Relaxed structures: CsVSe2

In CsVSe2, the spins of the V atoms were started parallel, alternating in sign from one plane of V to the next, or absent. Indices refer to the conventional cell of the ordered crystal (C2/c). The atoms, the lattice and the sizes of the moments relaxed in each state.

CsVSe2 (C2/c), spins alternating (010) planes, relaxed in PBEsol (GPAW):
{"group": "C2/c", "cell": {"a": 7.567, "b": 12.627, "c": 5.742, "beta": 111.91}, "sites": [["Cs", "4e", 0, 0.1485, 0.75], ["Se", "8f", 0.1892, 0.3962, 0.5949], ["V", "4e", 0, 0.4991, 0.25]]}

CsVSe2 (started in C2/c), spins alternating (110) planes, relaxed in PBEsol (GPAW):
{"group": "P-1", "cell": {"a": 5.742, "b": 7.362, "c": 7.362, "alpha": 118.14, "beta": 101.07, "gamma": 101.04}, "sites": [["Cs", "2i", 0.2501, 0.8515, 0.1486], ["Se", "2i", 0.0949, 0.7931, 0.5854], ["Se", "2i", 0.405, 0.4146, 0.2071], ["V", "2i", 0.2497, 0.4991, 0.5009]]}

CsVSe2 (C2/c), no spin, relaxed in PBEsol (GPAW):
{"group": "C2/c", "cell": {"a": 7.561, "b": 12.648, "c": 5.728, "beta": 111.83}, "sites": [["Cs", "4e", 0, 0.1494, 0.75], ["Se", "8f", 0.1906, 0.3971, 0.5957], ["V", "4e", 0, 0.499, 0.25]]}
